Relaxed structures from a DFT study of interstitial O near the interface of amorphous HfO2 on amorphous InGaZnO4

They can include metastable forms and reference structures, such as a clean host or a free molecule. Learned potentials proposed many of the starting structures, and made any amorphous part.

A periodic cell (Ga20Hf40In20O161Zn20, charge +1, net moment 1 μB), relaxed in r2SCAN:
261
Lattice="11 0 0 0 11 0 0 0 26.3517" pbc="T T T"
O 7.889 1.022 0.059
O 6.061 8.401 0.1
In 1.721 9.32 0.239
O 4.338 5.727 0.434
O 5.156 0.103 0.487
Ga 0.873 4.345 0.718
O 3.437 8.277 0.686
In 9.531 2.192 0.888
O 10.393 5.615 0.921
Zn 5.235 2.043 1.005
O 0.209 7.976 1.112
O 7.626 9.777 1.547
Zn 6.975 7.498 1.603
O 7.179 5.428 1.68
In 4.838 9.579 1.843
O 0.737 10.309 1.843
In 1.879 1.052 1.921
In 9.697 9.575 1.866
O 0.73 2.842 1.973
O 1.843 5.36 2.001
Zn 7.272 0.606 2.072
O 3.655 2.163 2.203
In 3.627 6.609 2.238
O 6.632 2.435 2.347
Ga 8.986 5.522 2.254
O 8.787 7.465 2.308
Ga 0.636 6.766 2.464
O 9.258 0.869 2.642
O 9.22 3.675 2.651
O 5.359 7.755 2.789
O 3.192 10.45 2.845
Zn 2.956 3.782 2.912
Zn 6.19 4.219 2.904
O 1.966 7.83 3.129
O 5.844 10.874 3.403
O 4.508 4.893 3.471
Ga 1.598 9.619 3.584
Zn 4.223 0.945 3.721
O 10.454 5.942 3.658
In 0.103 3.856 3.791
Zn 8.142 2.462 3.851
O 10.337 9.307 3.93
O 1.219 0.632 4.098
O 7.66 6 4.528
In 9.124 7.617 4.524
In 10.186 0.397 4.596
O 1.993 4.001 4.596
In 5.787 7.201 4.767
Ga 6.833 10.394 4.85
O 3.667 6.83 4.948
O 6.764 3.283 5.027
O 7.292 8.667 4.991
O 8.162 0.696 5.23
O 10.194 2.65 5.199
O 3.734 1.742 5.398
O 2.053 9.441 5.443
In 3.643 4.817 5.566
Ga 7.259 4.822 5.888
In 2.014 0.637 6.093
Zn 5.422 2.176 6.067
Ga 2.99 8.018 6.13
O 5.969 0.097 6.339
O 5.633 5.612 6.325
O 9.91 7.536 6.483
O 10.953 10.758 6.498
O 4.752 8.473 6.72
Zn 0.385 8.815 6.77
Ga 10.63 3.071 6.944
Ga 7.728 0.994 7.087
O 0.068 4.782 7.438
O 8.33 4.907 7.393
O 1.817 7.445 7.41
Ga 4.867 10.147 7.476
O 0.993 1.939 7.614
O 3.275 4.51 7.593
Ga 9.756 6.113 7.588
O 6.452 2.265 7.704
Zn 5.541 6.964 7.739
O 3.134 10.735 7.708
O 9.184 2.182 7.764
Zn 1.735 5.624 8.098
O 8.443 10.614 8.081
In 10.392 0.407 8.438
O 7.19 7.267 8.692
O 0.583 9.547 8.839
In 7.794 3.479 8.919
O 5.728 10.41 9.061
Zn 2.013 2.28 9.175
Ga 2.366 9.999 9.25
Ga 4.184 4.536 9.281
O 4.51 6.438 9.282
O 10.25 6.686 9.335
In 7.554 9.19 9.253
Zn 5.494 1.403 9.439
O 3.926 2.679 9.562
O 6.091 4.473 10.046
O 3.628 8.893 9.982
O 2.398 5.394 10.132
Ga 10.892 8.343 10.073
O 2.154 0.466 10.292
O 7.17 1.968 10.266
O 10.097 0.944 10.406
O 9.008 3.979 10.589
In 6.325 6.593 10.56
Ga 3.148 7.14 10.558
O 9.265 9.044 10.602
Ga 9.626 5.7 10.78
O 1.346 2.756 10.966
O 1.38 7.892 11.084
O 6.479 8.768 11.094
Ga 4.911 9.851 11.063
O 5.066 0.675 11.318
In 8.305 0.656 11.333
Zn 0.643 0.599 11.556
In 3.39 1.837 11.577
O 8.175 6.433 11.632
Zn 6.756 3.358 11.7
Ga 1.702 4.412 11.657
O 10.984 5.212 11.919
O 4.545 6.73 11.913
O 3.491 3.91 12.18
In 9.852 3.236 12.44
In 8.556 8.448 12.537
O 0.281 9.943 12.568
O 4.187 9.395 12.726
O 7.906 2.173 12.874
Ga 4.469 5.21 12.924
Ga 1.037 8.307 12.962
O 8.086 10.514 13.006
O 10.741 1.547 13.188
O 6.208 4.534 13.204
O 2.631 1.008 13.326
O 10.368 7.474 13.372
Zn 5.481 8.228 13.419
O 2.001 6.664 13.458
O 1.142 3.905 13.596
Zn 7.778 5.818 13.713
O 7.191 7.639 13.843
Zn 10.219 10.705 13.922
O 9.358 4.592 14.008
Hf 0.204 5.716 14.133
Zn 3.239 10.281 14.093
Hf 1.392 2.097 14.441
Hf 7.397 0.979 14.583
O 1.825 8.825 14.737
O 4.258 5.473 14.771
O 5.619 2.268 15.035
Hf 2.979 7.11 15.277
O 4.688 8.214 15.276
Hf 5.706 4.229 15.41
O 8.924 10.882 15.375
O 0.644 0.313 15.496
O 6.033 10.82 15.623
O 8.375 2.37 15.711
O 7.343 5.309 15.748
O 2.833 2.586 15.835
O 1.626 5.626 15.842
O 0.045 2.799 15.92
O 10.18 5.999 15.93
O 3.311 10.689 16.004
Hf 9.222 4.228 16.213
Hf 4.463 1.226 16.422
Hf 9.972 1.137 16.553
Hf 5.838 9.046 16.704
Hf 1.309 9.729 16.681
O 7.536 8.007 16.84
O 2.407 7.831 17.138
O 10.813 8.247 17.105
O 5.538 4.276 17.385
Hf 1.711 3.34 17.461
Hf 0.58 6.392 17.451
O 10.836 4.309 17.69
Hf 6.914 6.208 17.805
O 5.144 7.378 17.799
O 10.499 10.593 17.779
O 5.813 1.371 17.927
O 8.311 4.608 17.976
Hf 9.073 8.752 18.121
O 3.464 2.289 18.231
O 9.331 1.955 18.285
O 2.288 10.249 18.314
O 5.117 9.857 18.479
O 7.94 10.368 18.472
O 1.029 1.932 18.617
O 2.043 5.117 18.562
Hf 5.244 3 19.036
Hf 3.549 8.499 19
O 8.135 7.162 19.124
Hf 9.752 3.733 19.35
O 10.538 6.149 19.326
O 4.49 5.407 19.513
Hf 9.728 0.383 19.627
Hf 6.356 0.165 19.715
Hf 2.556 0.813 19.654
O 5.783 5.74 19.706
O 1.665 7.77 19.678
O 10.009 9.051 19.916
O 6.943 2.335 19.997
O 4.563 1.212 20.293
Hf 1.329 5.787 20.371
O 0.595 0.19 20.616
O 8.521 4.71 20.599
O 2.973 9.934 20.603
O 9.768 2.122 20.748
O 0.359 4.053 20.725
O 4.252 7.701 20.712
O 8.148 0.095 20.859
Hf 9.211 6.625 20.938
O 4.988 3.693 20.987
Hf 0.808 9.123 21.041
O 2.349 2.165 21.276
O 5.991 9.95 21.442
Hf 7.2 3.502 21.671
O 0.14 7.047 21.732
Hf 0.436 2.225 21.834
Hf 4.618 5.809 21.762
O 7.887 7.844 21.811
O 2.511 5.902 21.978
O 6.519 5.302 22.316
Hf 4.168 9.24 22.254
Hf 4.136 2.268 22.351
Hf 7.918 9.779 22.377
O 10.091 9.563 22.544
O 2.083 8.679 22.599
O 4.008 0.23 22.842
O 6.119 2.273 22.929
O 9.014 5.781 22.891
O 5.064 7.409 23.112
O 8.538 3.041 23.174
O 4.086 4.284 23.206
O 0.667 0.804 23.426
O 0.344 3.362 23.495
Hf 1.493 6.972 23.474
Hf 7.285 6.752 23.594
O 8.548 0.17 23.965
O 7.305 8.771 24.109
O 3.277 2.115 24.315
Hf 9.665 4.4 24.301
Hf 10.414 10.427 24.354
O 3.944 9.269 24.525
O 6.129 0.26 24.591
Hf 7.341 1.956 24.576
O 0.086 6.005 24.617
O 2.943 6.346 24.673
Hf 4.127 0.23 24.904
O 5.889 5.849 24.893
O 0.612 8.612 24.872
Hf 1.196 2.067 25
Hf 4.001 4.341 25.196
O 8.472 6.305 25.308
Hf 4.56 7.415 25.356
O 8.274 3.546 25.632
O 5.576 3.076 25.731
Hf 7.281 10.007 25.809
O 10.781 0.825 25.882
O 10.752 3.37 25.904
Hf 10.145 7.26 25.879
O 9.311 9.258 25.892
O 2.263 3.686 26.012
O 2.366 0.387 26.115
Zn 6.893 4.817 26.224

A periodic cell (Ga20Hf40In20O161Zn20, charge +1, net moment 1 μB), relaxed in r2SCAN:
261
Lattice="11 0 0 0 11 0 0 0 26.3517" pbc="T T T"
O 7.868 1.031 0.062
O 6.053 8.402 0.106
In 1.712 9.315 0.258
O 5.152 0.1 0.498
O 4.342 5.741 0.468
Ga 0.848 4.345 0.738
O 3.429 8.276 0.717
In 9.51 2.192 0.897
O 10.372 5.617 0.942
Zn 5.237 2.037 1.03
O 0.201 7.978 1.123
Zn 6.973 7.51 1.614
O 7.612 9.782 1.553
O 7.171 5.434 1.689
In 1.868 1.055 1.937
In 4.832 9.584 1.862
In 9.688 9.59 1.875
O 0.731 10.309 1.86
O 0.722 2.848 1.994
O 1.833 5.369 2.004
Zn 7.269 0.609 2.084
O 3.648 2.164 2.213
Ga 8.971 5.529 2.286
In 3.616 6.619 2.284
O 8.786 7.477 2.31
O 6.634 2.437 2.36
Ga 0.625 6.77 2.473
O 9.258 0.861 2.64
O 9.211 3.677 2.667
O 5.363 7.763 2.8
Zn 2.94 3.779 2.919
Zn 6.184 4.222 2.91
O 3.186 10.451 2.861
O 1.949 7.833 3.151
O 5.838 10.881 3.412
O 4.497 4.888 3.472
Ga 1.586 9.625 3.597
Zn 4.215 0.948 3.733
O 10.446 5.949 3.672
In 0.097 3.866 3.805
Zn 8.135 2.469 3.867
O 10.339 9.321 3.938
O 1.22 0.645 4.106
O 7.67 6.018 4.521
In 9.133 7.634 4.534
In 10.188 0.412 4.603
O 1.987 4.021 4.604
In 5.8 7.227 4.779
O 3.678 6.845 4.935
Ga 6.836 10.412 4.857
O 6.753 3.309 5.022
O 7.305 8.688 4.998
O 8.162 0.719 5.23
O 10.197 2.657 5.209
O 3.732 1.762 5.401
O 2.058 9.453 5.451
In 3.65 4.83 5.562
Ga 7.266 4.841 5.884
In 2.02 0.653 6.101
Zn 5.419 2.195 6.071
Ga 2.999 8.028 6.125
O 5.971 0.116 6.34
O 5.643 5.637 6.321
O 9.924 7.555 6.486
O 10.963 10.771 6.497
O 4.762 8.489 6.71
Zn 0.403 8.826 6.779
Ga 10.639 3.084 6.952
Ga 7.73 1.011 7.094
O 0.078 4.795 7.439
O 8.345 4.925 7.379
O 1.833 7.449 7.406
Ga 4.876 10.161 7.479
O 1.004 1.955 7.621
O 3.288 4.518 7.584
Ga 9.77 6.13 7.587
O 6.457 2.289 7.696
Zn 5.558 6.987 7.737
O 3.145 10.753 7.711
O 9.191 2.195 7.764
Zn 1.746 5.631 8.101
O 8.453 10.626 8.075
In 10.405 0.417 8.43
O 7.207 7.285 8.685
O 0.607 9.563 8.839
In 7.807 3.501 8.907
O 5.744 10.429 9.056
Zn 2.011 2.304 9.195
Ga 4.202 4.554 9.264
O 4.513 6.461 9.266
O 10.266 6.707 9.329
In 7.564 9.209 9.257
Ga 2.382 10.033 9.262
Zn 5.494 1.42 9.441
O 3.928 2.706 9.578
O 6.104 4.497 10.009
O 3.64 8.926 10
O 2.406 5.412 10.122
Ga 10.908 8.363 10.074
O 7.189 1.973 10.239
O 2.169 0.5 10.3
O 10.138 0.951 10.392
Ga 3.155 7.163 10.537
O 9.03 3.995 10.576
In 6.334 6.612 10.553
O 9.281 9.065 10.601
Ga 9.637 5.717 10.768
O 1.331 2.789 10.978
O 1.394 7.904 11.08
O 6.487 8.777 11.087
Ga 4.929 9.871 11.086
O 5.067 0.699 11.309
In 8.35 0.678 11.309
Zn 0.666 0.612 11.571
In 3.401 1.866 11.601
O 8.192 6.457 11.618
Zn 6.789 3.359 11.662
Ga 1.699 4.448 11.654
O 10.991 5.255 11.925
O 4.546 6.773 11.886
O 3.466 3.939 12.204
In 9.897 3.259 12.441
In 8.575 8.463 12.538
O 0.305 9.942 12.565
O 7.967 2.203 12.826
O 4.238 9.442 12.77
Ga 4.463 5.259 12.885
Ga 1.074 8.317 12.967
O 8.027 10.516 12.954
O 6.213 4.562 13.108
O 10.739 1.533 13.179
O 2.618 1.028 13.333
O 10.389 7.509 13.401
O 2.019 6.679 13.456
Zn 5.524 8.275 13.463
O 1.092 3.914 13.615
Zn 7.782 5.811 13.686
O 7.217 7.627 13.844
Zn 10.283 10.689 13.947
O 9.347 4.615 14.014
Hf 0.204 5.747 14.154
Zn 3.31 10.344 14.15
Hf 7.398 0.957 14.496
Hf 1.37 2.102 14.46
O 5.606 2.174 14.728
O 4.295 5.489 14.738
O 1.896 8.848 14.75
Hf 5.709 4.127 15.258
Hf 3.03 7.124 15.274
O 4.726 8.267 15.316
O 8.934 10.854 15.328
O 0.639 0.309 15.51
O 6.081 10.855 15.646
O 8.317 2.348 15.685
O 7.274 5.247 15.791
O 1.625 5.689 15.824
O 2.746 2.577 15.877
O 10.967 2.768 15.914
O 10.163 5.988 15.961
O 3.346 10.788 16.058
Hf 9.234 4.183 16.203
Hf 4.564 1.358 16.392
Hf 9.92 1.112 16.545
Hf 5.881 9.107 16.739
Hf 1.389 9.754 16.679
O 7.651 8.143 16.773
O 5.156 3.494 16.994
O 10.908 8.25 17.103
O 2.517 7.815 17.164
Hf 1.707 3.265 17.537
Hf 0.605 6.368 17.46
O 10.863 4.286 17.686
Hf 7.11 6.346 17.703
O 5.332 7.326 17.758
O 10.506 10.594 17.779
O 5.76 1.209 18.006
O 8.358 4.621 17.958
Hf 9.164 8.832 18.083
O 9.294 1.958 18.277
O 3.359 2.183 18.337
O 2.289 10.2 18.366
O 7.972 10.404 18.484
O 2.044 5.089 18.585
O 5.153 9.731 18.578
O 0.94 1.884 18.691
O 4.619 5.094 18.877
O 5.95 5.025 19.01
Hf 3.584 8.393 19.015
Hf 5.181 2.92 19.069
O 8.231 7.237 19.093
Hf 9.762 3.724 19.343
O 10.546 6.107 19.345
Hf 9.742 0.396 19.636
Hf 6.352 0.121 19.749
Hf 2.544 0.762 19.686
O 1.655 7.735 19.683
O 10.043 9.087 19.916
O 6.902 2.313 20.052
O 4.557 1.204 20.371
Hf 1.324 5.764 20.389
O 8.522 4.704 20.591
O 4.244 7.363 20.617
O 3.05 9.824 20.614
O 0.616 0.159 20.665
O 0.354 4.035 20.745
O 9.762 2.112 20.754
O 8.151 0.075 20.876
Hf 9.212 6.613 20.935
O 4.856 3.789 20.995
Hf 0.809 9.088 21.04
O 2.332 2.142 21.307
O 5.975 9.89 21.473
Hf 7.159 3.535 21.647
O 0.116 7.052 21.741
Hf 0.425 2.209 21.848
O 7.899 7.842 21.811
Hf 4.524 5.778 21.937
O 2.421 5.831 22.063
O 6.491 5.381 22.216
Hf 4.157 9.264 22.307
Hf 4.107 2.277 22.368
Hf 7.933 9.771 22.39
O 2.086 8.65 22.615
O 10.079 9.547 22.573
O 3.995 0.21 22.866
O 6.085 2.317 22.934
O 8.986 5.773 22.902
O 8.499 3.055 23.154
O 5.016 7.429 23.151
O 4.051 4.252 23.303
O 0.649 0.794 23.453
O 0.316 3.346 23.513
Hf 1.455 6.968 23.513
Hf 7.274 6.762 23.589
O 8.535 0.17 23.981
O 7.293 8.767 24.116
O 3.235 2.075 24.326
Hf 9.647 4.386 24.295
Hf 10.402 10.42 24.374
O 6.111 0.267 24.592
Hf 7.319 1.961 24.565
O 0.047 5.999 24.64
O 3.912 9.278 24.566
O 2.92 6.356 24.71
Hf 4.108 0.239 24.94
O 5.866 5.841 24.878
O 0.593 8.607 24.894
Hf 1.175 2.058 25.02
Hf 3.991 4.341 25.285
O 8.436 6.316 25.322
Hf 4.543 7.423 25.388
O 8.252 3.546 25.62
O 5.553 3.065 25.754
Hf 7.267 10.017 25.816
O 10.763 0.82 25.908
O 10.73 3.372 25.922
Hf 10.115 7.258 25.906
O 9.291 9.258 25.909
O 2.248 3.67 26.049
O 2.351 0.383 26.148
Zn 6.914 4.856 26.218

A periodic cell (Ga20Hf40In20O161Zn20, charge +2), relaxed in r2SCAN:
261
Lattice="11 0 0 0 11 0 0 0 26.3517" pbc="T T T"
O 7.812 1.004 0.067
O 6.023 8.365 0.112
In 1.692 9.288 0.251
O 5.147 0.063 0.46
O 4.339 5.696 0.456
Ga 0.83 4.33 0.742
O 3.411 8.252 0.694
In 9.457 2.18 0.898
O 10.321 5.578 0.915
Zn 5.201 2.009 1.01
O 0.188 7.947 1.126
Zn 6.964 7.522 1.628
O 7.57 9.767 1.555
O 7.153 5.433 1.723
In 4.806 9.559 1.833
In 1.854 1.041 1.921
In 9.675 9.585 1.866
O 0.729 10.288 1.855
O 0.737 2.846 2.01
O 1.812 5.367 1.997
Zn 7.23 0.591 2.052
O 3.638 2.147 2.199
O 6.637 2.422 2.316
Ga 8.961 5.517 2.298
In 3.619 6.588 2.258
O 8.779 7.477 2.283
Ga 0.636 6.776 2.489
O 9.228 0.829 2.62
O 9.203 3.66 2.675
O 5.345 7.755 2.798
O 3.189 10.444 2.848
Zn 2.918 3.759 2.914
Zn 6.174 4.192 2.928
O 1.967 7.829 3.15
O 5.842 10.89 3.386
O 4.481 4.863 3.462
Ga 1.599 9.617 3.595
Zn 4.206 0.938 3.723
O 10.435 5.948 3.657
In 0.095 3.863 3.807
Zn 8.14 2.446 3.866
O 10.329 9.315 3.927
O 1.227 0.625 4.097
O 7.682 6.025 4.506
In 9.135 7.639 4.536
In 10.199 0.4 4.599
O 1.983 4.017 4.608
In 5.796 7.228 4.774
Ga 6.845 10.417 4.833
O 3.679 6.827 4.943
O 6.747 3.318 4.981
O 7.306 8.692 4.974
O 8.175 0.724 5.212
O 10.215 2.638 5.208
O 3.738 1.758 5.389
O 2.071 9.443 5.451
In 3.658 4.813 5.555
Ga 7.281 4.841 5.861
In 2.035 0.64 6.099
Zn 5.427 2.189 6.061
Ga 3.015 8.018 6.13
O 5.987 0.124 6.314
O 5.661 5.63 6.309
O 9.95 7.558 6.476
O 10.981 10.768 6.494
O 4.786 8.485 6.691
Zn 0.428 8.826 6.781
Ga 10.669 3.076 6.946
Ga 7.756 1.012 7.082
O 0.106 4.79 7.425
O 8.369 4.928 7.35
O 1.858 7.45 7.426
Ga 4.911 10.156 7.459
O 1.032 1.946 7.629
O 3.312 4.489 7.581
Ga 9.8 6.126 7.569
O 6.485 2.293 7.67
Zn 5.594 6.985 7.719
O 3.179 10.745 7.706
O 9.216 2.196 7.758
Zn 1.776 5.618 8.088
O 8.489 10.635 8.068
In 10.437 0.423 8.429
O 7.234 7.296 8.679
O 0.659 9.584 8.845
In 7.828 3.51 8.878
O 5.79 10.428 9.024
Zn 2.066 2.298 9.188
O 4.536 6.465 9.235
In 7.597 9.218 9.247
Ga 4.239 4.546 9.253
O 10.3 6.714 9.308
Ga 2.441 10.039 9.27
Zn 5.523 1.39 9.432
O 3.978 2.688 9.58
O 6.138 4.515 9.991
O 2.446 5.396 10.104
Ga 10.954 8.361 10.053
O 3.686 8.942 10.052
O 7.198 1.992 10.224
O 2.238 0.508 10.309
O 10.165 0.98 10.393
O 9.056 4.015 10.544
In 6.364 6.628 10.539
Ga 3.189 7.157 10.504
O 9.335 9.08 10.587
Ga 9.676 5.732 10.752
O 1.349 2.776 10.976
O 1.433 7.887 11.067
O 6.55 8.794 11.104
Ga 4.966 9.831 11.173
O 5.129 0.657 11.324
In 8.356 0.682 11.269
Zn 0.709 0.641 11.539
In 3.47 1.841 11.611
Zn 6.859 3.409 11.64
Ga 1.759 4.431 11.629
O 8.23 6.47 11.606
O 4.577 6.788 11.845
O 0.045 5.252 11.894
O 3.542 3.925 12.147
In 9.983 3.255 12.363
In 8.608 8.479 12.515
O 0.458 9.99 12.581
O 8.055 2.245 12.776
Ga 4.507 5.27 12.829
O 4.324 9.43 12.89
Ga 1.137 8.337 12.956
O 8.166 10.55 12.954
O 6.263 4.597 13.095
O 10.838 1.566 13.188
O 2.739 1.037 13.392
O 10.445 7.534 13.353
O 2.066 6.749 13.509
O 1.217 3.959 13.587
Zn 5.6 8.274 13.589
Zn 7.853 5.815 13.655
O 7.297 7.63 13.864
Zn 10.376 10.713 13.916
O 9.425 4.618 13.959
Hf 0.266 5.765 14.111
Zn 3.315 10.35 14.248
Hf 1.448 2.144 14.442
Hf 7.572 1.046 14.475
O 4.298 5.538 14.65
O 5.747 2.271 14.8
O 1.923 8.89 14.856
Hf 5.734 4.234 15.25
O 9.1 10.928 15.311
Hf 3.032 7.108 15.36
O 4.774 8.24 15.443
O 0.786 0.339 15.603
O 6.368 10.944 15.641
O 8.486 2.383 15.678
O 7.352 5.226 15.783
O 2.847 2.609 15.856
O 0.092 2.828 15.893
O 1.676 5.658 15.878
O 10.231 6.032 15.886
Hf 9.303 4.238 16.135
O 3.826 10.726 16.121
Hf 4.628 1.521 16.43
Hf 10.049 1.173 16.577
Hf 5.753 9.457 16.73
Hf 1.166 9.665 16.756
O 5.189 3.661 17.038
O 4.769 6.447 17.002
O 7.258 8.131 17.022
O 2.357 7.859 17.23
O 10.709 8.226 17.165
Hf 1.782 3.38 17.482
Hf 0.57 6.396 17.485
O 10.907 4.344 17.635
O 10.399 10.581 17.812
O 8.434 4.595 17.922
Hf 7.012 6.041 17.903
O 5.739 1.239 18.054
Hf 8.927 8.786 18.134
O 4.89 7.059 18.167
O 9.286 1.964 18.288
O 3.382 2.292 18.332
O 2.196 10.3 18.306
O 0.933 2.015 18.628
O 2.082 5.173 18.61
O 5.059 9.656 18.637
O 7.841 10.424 18.573
Hf 5.196 3.125 19.123
O 8.17 7.132 19.131
Hf 3.301 8.557 19.132
O 5.984 5.023 19.218
Hf 9.856 3.727 19.304
O 10.54 6.065 19.351
Hf 9.569 0.404 19.65
Hf 2.468 0.876 19.659
O 1.473 7.802 19.743
Hf 6.235 0.17 19.85
O 9.856 9.047 19.961
O 6.79 2.372 20.166
O 4.479 1.233 20.396
Hf 1.307 5.761 20.421
O 8.586 4.689 20.514
O 0.433 0.189 20.617
O 2.892 9.938 20.635
O 4.101 7.512 20.683
O 9.628 2.174 20.777
O 4.242 3.87 20.793
O 0.386 4.007 20.756
Hf 9.184 6.586 20.93
O 8.034 0.128 20.968
Hf 0.612 9.147 21.127
O 2.209 2.027 21.364
O 5.904 9.858 21.498
Hf 7.446 3.492 21.712
Hf 4.493 5.706 21.77
O 0.036 7.004 21.791
O 7.854 7.779 21.842
Hf 0.314 2.191 21.891
O 2.405 5.886 22.083
O 6.424 5.215 22.164
Hf 4.05 2.308 22.319
Hf 4.07 9.211 22.308
Hf 7.846 9.72 22.419
O 1.987 8.67 22.618
O 10.026 9.521 22.589
O 3.952 0.201 22.848
O 6.064 2.409 22.878
O 8.858 5.576 22.867
O 4.997 7.362 23.129
O 8.588 2.877 23.276
O 4.049 4.273 23.256
O 0.555 0.774 23.465
O 0.307 3.352 23.538
Hf 7.177 6.677 23.548
Hf 1.416 6.966 23.525
O 8.454 0.054 24.034
O 7.208 8.696 24.122
O 3.181 2.085 24.283
Hf 9.617 4.369 24.367
Hf 10.335 10.399 24.422
O 6.06 0.26 24.546
O 3.887 9.25 24.53
Hf 7.196 1.98 24.599
O 10.986 5.993 24.629
O 2.868 6.347 24.743
Hf 4.06 0.234 24.887
O 5.818 5.775 24.869
O 0.534 8.595 24.913
Hf 1.141 2.04 25.019
Hf 3.961 4.322 25.238
O 8.395 6.29 25.282
Hf 4.517 7.392 25.354
O 5.496 2.984 25.699
O 8.182 3.55 25.667
Hf 7.207 9.992 25.784
O 10.721 0.79 25.931
O 10.696 3.331 25.947
Hf 10.065 7.235 25.924
O 9.234 9.224 25.943
O 2.213 3.66 26.03
O 2.323 0.37 26.123
Zn 6.895 4.912 26.245
